Relaxed structures from a DFT study of CH2CH adsorbed on Si-terminated Mo3Si(110)

They can include metastable forms and reference structures, such as a clean host or a free molecule. Learned potentials proposed many of the starting structures, and made any amorphous part.

A slab (C2H3Mo48Si24), relaxed in rev-vdW-DF2 with the first 32 atoms held:
77
Lattice="11.9807 0 0 -3.9936 11.2955 0 0 0 22.5" pbc="T T F"
Si 5.99 0 6
Si 9.984 1.412 6
Si 1.997 2.824 6
Si 5.99 4.236 6
Si -1.997 5.648 6
Si 1.997 7.06 6
Si 5.99 8.472 6
Si -1.997 9.884 6
Mo 0.499 0.706 6.865
Mo 3.494 0.706 6.865
Mo -0.499 3.53 6.865
Mo 8.486 3.53 6.865
Mo 4.493 6.354 6.865
Mo 7.488 6.354 6.865
Mo 0.499 9.178 6.865
Mo 3.494 9.178 6.865
Mo 7.987 0.706 7.729
Mo 5.99 2.118 7.729
Mo 3.994 3.53 7.729
Mo 1.997 4.942 7.729
Mo 0 6.354 7.729
Mo -1.997 7.766 7.729
Mo 7.987 9.178 7.729
Mo 5.99 10.589 7.729
Mo 1.498 2.118 8.594
Mo 10.483 2.118 8.594
Mo 6.489 4.942 8.594
Mo 9.485 4.942 8.594
Mo 2.496 7.766 8.594
Mo 5.491 7.766 8.594
Mo -1.498 10.589 8.594
Mo 1.498 10.589 8.594
Si 0.015 0.011 9.445
Si 3.987 1.405 9.432
Si 7.994 2.837 9.428
Si -0.008 4.221 9.438
Si 3.999 5.662 9.441
Si 7.986 7.056 9.435
Si 3.985 9.872 9.433
Si 0 8.474 9.45
Mo 9.421 0.623 10.314
Mo 6.553 0.795 10.316
Mo 5.427 3.447 10.319
Mo 2.556 3.614 10.319
Mo 1.423 6.283 10.319
Mo -1.432 6.428 10.316
Mo 6.545 9.264 10.309
Mo -2.531 9.101 10.356
Mo 1.999 9.19 11.144
Mo 0.014 10.61 11.138
Mo 2.012 0.73 11.165
Mo -0.002 2.114 11.161
Mo 9.976 3.519 11.153
Mo 7.982 4.925 11.151
Mo 5.983 6.35 11.156
Mo 3.992 7.768 11.165
Mo 8.401 7.621 12.023
Mo 4.451 2.061 12.113
Mo 7.537 2.188 12.101
Mo 0.433 4.865 12.091
Mo 3.534 5.01 12.113
Mo 4.451 10.525 12.105
Mo 7.531 10.648 12.094
Mo -0.401 7.92 12.181
Si 6.04 0.069 12.684
Si 9.939 1.342 12.686
Si 2.037 2.905 12.692
Si 5.941 4.172 12.688
Si -1.942 5.708 12.682
Si 1.942 6.991 12.685
Si 6.048 8.536 12.688
Si -2.028 9.943 12.764
C -1.403 8.873 14.166
H 0.705 9.348 14.275
C -0.073 8.61 14.488
H -2.173 8.272 14.666
H 0.168 7.863 15.248

A slab (C2H3Mo48Si24), relaxed in rev-vdW-DF2 with the first 32 atoms held:
77
Lattice="11.9807 0 0 -3.9936 11.2955 0 0 0 22.5" pbc="T T F"
Si 5.99 0 6
Si 9.984 1.412 6
Si 1.997 2.824 6
Si 5.99 4.236 6
Si -1.997 5.648 6
Si 1.997 7.06 6
Si 5.99 8.472 6
Si -1.997 9.884 6
Mo 0.499 0.706 6.865
Mo 3.494 0.706 6.865
Mo -0.499 3.53 6.865
Mo 8.486 3.53 6.865
Mo 4.493 6.354 6.865
Mo 7.488 6.354 6.865
Mo 0.499 9.178 6.865
Mo 3.494 9.178 6.865
Mo 7.987 0.706 7.729
Mo 5.99 2.118 7.729
Mo 3.994 3.53 7.729
Mo 1.997 4.942 7.729
Mo 0 6.354 7.729
Mo -1.997 7.766 7.729
Mo 7.987 9.178 7.729
Mo 5.99 10.589 7.729
Mo 1.498 2.118 8.594
Mo 10.483 2.118 8.594
Mo 6.489 4.942 8.594
Mo 9.485 4.942 8.594
Mo 2.496 7.766 8.594
Mo 5.491 7.766 8.594
Mo -1.498 10.589 8.594
Mo 1.498 10.589 8.594
Si 0.006 0.018 9.445
Si 3.983 1.4 9.438
Si -0.004 4.227 9.431
Si 4.005 5.657 9.441
Si 7.979 7.047 9.433
Si 0.01 8.482 9.428
Si 3.991 9.882 9.435
Si 7.989 2.825 9.45
Mo 6.538 0.793 10.315
Mo 5.449 3.435 10.319
Mo 2.555 3.615 10.319
Mo 1.441 6.266 10.319
Mo -1.434 6.443 10.316
Mo -2.554 9.09 10.314
Mo 6.552 9.259 10.309
Mo 9.424 0.647 10.356
Mo 9.998 3.55 11.137
Mo 7.998 4.947 11.144
Mo 1.994 0.703 11.161
Mo 0.017 2.141 11.165
Mo 5.993 6.353 11.165
Mo 3.993 7.758 11.156
Mo 1.982 9.167 11.151
Mo -0.007 10.578 11.152
Mo 4.385 10.46 12.024
Mo 4.442 2.03 12.091
Mo 0.46 4.883 12.113
Mo 3.546 5.002 12.113
Mo 8.44 7.705 12.105
Mo -0.45 7.836 12.101
Mo 7.528 10.65 12.093
Mo 7.601 2.262 12.181
Si 6.029 0.071 12.682
Si 2.06 2.889 12.692
Si 5.943 4.162 12.685
Si -1.949 5.717 12.684
Si 1.953 6.992 12.688
Si 6.032 8.547 12.689
Si -2.048 9.818 12.686
Si 10.05 1.403 12.765
C 8.835 1.635 14.167
H 8.58 3.78 14.27
C 8.143 2.802 14.488
H 8.527 0.709 14.668
H 7.359 2.783 15.249

A slab (C2H3Mo48Si24), relaxed in rev-vdW-DF2 with the first 32 atoms held:
77
Lattice="11.9807 0 0 -3.9936 11.2955 0 0 0 22.5" pbc="T T F"
Si 5.99 0 6
Si 9.984 1.412 6
Si 1.997 2.824 6
Si 5.99 4.236 6
Si -1.997 5.648 6
Si 1.997 7.06 6
Si 5.99 8.472 6
Si -1.997 9.884 6
Mo 0.499 0.706 6.865
Mo 3.494 0.706 6.865
Mo -0.499 3.53 6.865
Mo 8.486 3.53 6.865
Mo 4.493 6.354 6.865
Mo 7.488 6.354 6.865
Mo 0.499 9.178 6.865
Mo 3.494 9.178 6.865
Mo 7.987 0.706 7.729
Mo 5.99 2.118 7.729
Mo 3.994 3.53 7.729
Mo 1.997 4.942 7.729
Mo 0 6.354 7.729
Mo -1.997 7.766 7.729
Mo 7.987 9.178 7.729
Mo 5.99 10.589 7.729
Mo 1.498 2.118 8.594
Mo 10.483 2.118 8.594
Mo 6.489 4.942 8.594
Mo 9.485 4.942 8.594
Mo 2.496 7.766 8.594
Mo 5.491 7.766 8.594
Mo -1.498 10.589 8.594
Mo 1.498 10.589 8.594
Si 11.977 0.003 9.447
Si 3.989 1.398 9.43
Si 7.995 2.831 9.438
Si -0.007 4.219 9.435
Si 4.002 5.66 9.428
Si 7.984 7.056 9.44
Si 0.002 8.486 9.444
Si 3.985 9.87 9.44
Mo 9.442 0.612 10.323
Mo 6.546 0.788 10.317
Mo 5.431 3.441 10.318
Mo 2.558 3.619 10.314
Mo 1.437 6.268 10.314
Mo -1.436 6.434 10.309
Mo -2.56 9.125 10.35
Mo 6.546 9.265 10.312
Mo 2.008 0.725 11.121
Mo 0.002 2.119 11.16
Mo 9.981 3.53 11.156
Mo 7.98 4.93 11.155
Mo 5.977 6.343 11.151
Mo 3.991 7.759 11.154
Mo 1.987 9.171 11.161
Mo -0.003 10.596 11.166
Mo 8.408 7.666 12.041
Mo 4.442 2.052 12.106
Mo 7.527 2.172 12.112
Mo 0.452 4.881 12.1
Mo 3.544 5.015 12.1
Mo -0.455 7.804 12.107
Mo 4.444 10.503 12.091
Mo 7.6 10.779 12.189
Si 6.036 0.057 12.687
Si 9.918 1.353 12.699
Si 2.047 2.901 12.678
Si 5.941 4.165 12.688
Si -1.959 5.706 12.68
Si 1.953 6.995 12.688
Si 6.048 8.545 12.672
Si -1.975 9.768 12.796
C -2.804 10.856 14.054
H 1.669 0.534 14.209
C 7.912 10.675 14.605
H 7.506 9.674 14.762
H 11.464 0.17 15.217

A slab (C2H3Mo48Si24), relaxed in rev-vdW-DF2 with the first 32 atoms held:
77
Lattice="11.9807 0 0 -3.9936 11.2955 0 0 0 22.5" pbc="T T F"
Si 5.99 0 6
Si 9.984 1.412 6
Si 1.997 2.824 6
Si 5.99 4.236 6
Si -1.997 5.648 6
Si 1.997 7.06 6
Si 5.99 8.472 6
Si -1.997 9.884 6
Mo 0.499 0.706 6.865
Mo 3.494 0.706 6.865
Mo -0.499 3.53 6.865
Mo 8.486 3.53 6.865
Mo 4.493 6.354 6.865
Mo 7.488 6.354 6.865
Mo 0.499 9.178 6.865
Mo 3.494 9.178 6.865
Mo 7.987 0.706 7.729
Mo 5.99 2.118 7.729
Mo 3.994 3.53 7.729
Mo 1.997 4.942 7.729
Mo 0 6.354 7.729
Mo -1.997 7.766 7.729
Mo 7.987 9.178 7.729
Mo 5.99 10.589 7.729
Mo 1.498 2.118 8.594
Mo 10.483 2.118 8.594
Mo 6.489 4.942 8.594
Mo 9.485 4.942 8.594
Mo 2.496 7.766 8.594
Mo 5.491 7.766 8.594
Mo -1.498 10.589 8.594
Mo 1.498 10.589 8.594
Si 0.004 0.005 9.431
Si 3.982 1.402 9.446
Si 7.989 2.834 9.434
Si -0.007 4.217 9.435
Si 3.994 5.646 9.437
Si 7.976 7.055 9.426
Si 0.017 8.482 9.442
Si 3.98 9.867 9.443
Mo 9.421 0.617 10.318
Mo 6.53 0.801 10.321
Mo 5.415 3.463 10.319
Mo 2.556 3.598 10.348
Mo 1.471 6.254 10.315
Mo -1.433 6.445 10.311
Mo -2.556 9.092 10.316
Mo 6.546 9.261 10.321
Mo 1.98 0.688 11.15
Mo 8 4.963 11.129
Mo -0.037 2.088 11.153
Mo 9.974 3.526 11.151
Mo 5.978 6.359 11.165
Mo 3.985 7.758 11.181
Mo 1.996 9.175 11.167
Mo -0.008 10.586 11.169
Mo 4.433 2.07 12.143
Mo 7.545 2.202 12.094
Mo 0.414 4.869 12.056
Mo 8.44 7.704 12.101
Mo -0.448 7.818 12.111
Mo 4.432 10.524 12.109
Mo 7.526 10.652 12.109
Mo 3.617 4.997 12.288
Si 6.02 0.076 12.694
Si 9.912 1.337 12.695
Si 1.893 2.821 12.702
Si 6.049 4.196 12.662
Si -1.964 5.716 12.682
Si 1.946 6.967 12.694
Si 6.029 8.539 12.691
Si -2.044 9.815 12.69
C 3.309 3.246 13.836
H 4.101 2.484 14.156
C 3.377 4.501 14.528
H 2.453 4.924 14.925
H 4.27 4.722 15.123

A slab (C2H3Mo48Si24), relaxed in rev-vdW-DF2 with the first 32 atoms held:
77
Lattice="11.9807 0 0 -3.9936 11.2955 0 0 0 22.5" pbc="T T F"
Si 5.99 0 6
Si 9.984 1.412 6
Si 1.997 2.824 6
Si 5.99 4.236 6
Si -1.997 5.648 6
Si 1.997 7.06 6
Si 5.99 8.472 6
Si -1.997 9.884 6
Mo 0.499 0.706 6.865
Mo 3.494 0.706 6.865
Mo -0.499 3.53 6.865
Mo 8.486 3.53 6.865
Mo 4.493 6.354 6.865
Mo 7.488 6.354 6.865
Mo 0.499 9.178 6.865
Mo 3.494 9.178 6.865
Mo 7.987 0.706 7.729
Mo 5.99 2.118 7.729
Mo 3.994 3.53 7.729
Mo 1.997 4.942 7.729
Mo 0 6.354 7.729
Mo -1.997 7.766 7.729
Mo 7.987 9.178 7.729
Mo 5.99 10.589 7.729
Mo 1.498 2.118 8.594
Mo 10.483 2.118 8.594
Mo 6.489 4.942 8.594
Mo 9.485 4.942 8.594
Mo 2.496 7.766 8.594
Mo 5.491 7.766 8.594
Mo -1.498 10.589 8.594
Mo 1.498 10.589 8.594
Si 0.013 0.022 9.446
Si 3.99 1.41 9.435
Si 7.993 2.843 9.429
Si -0.007 4.222 9.437
Si 4.011 5.658 9.428
Si 7.987 7.052 9.431
Si 0 8.481 9.422
Si 3.985 9.88 9.435
Mo 9.412 0.639 10.325
Mo 6.527 0.801 10.319
Mo 2.566 3.595 10.307
Mo 1.435 6.26 10.318
Mo -1.44 6.438 10.318
Mo -2.551 9.101 10.323
Mo 6.556 9.266 10.312
Mo 5.444 3.44 10.379
Mo 5.999 6.39 11.15
Mo 3.991 7.777 11.149
Mo 1.983 9.146 11.129
Mo 2.025 0.728 11.18
Mo 0.008 2.127 11.163
Mo 9.991 3.531 11.165
Mo 8.001 4.954 11.161
Mo -0.004 10.588 11.164
Mo 3.506 5.049 12.035
Mo 7.567 2.192 12.106
Mo 0.454 4.866 12.11
Mo 8.444 7.708 12.105
Mo -0.456 7.833 12.104
Mo 4.436 10.508 12.101
Mo 7.531 10.655 12.109
Mo 4.548 2.08 12.29
Si 2.052 11.251 12.641
Si 9.953 1.344 12.696
Si 2.056 2.898 12.694
Si 5.99 4.368 12.711
Si -1.942 5.719 12.691
Si 1.936 7.005 12.687
Si 6.041 8.554 12.69
Si -2.041 9.831 12.693
C 6.097 2.056 14.118
H 7.239 2.18 14.099
C 5.294 3.247 14.056
H 4.576 3.505 14.839
H 5.927 1.317 14.913
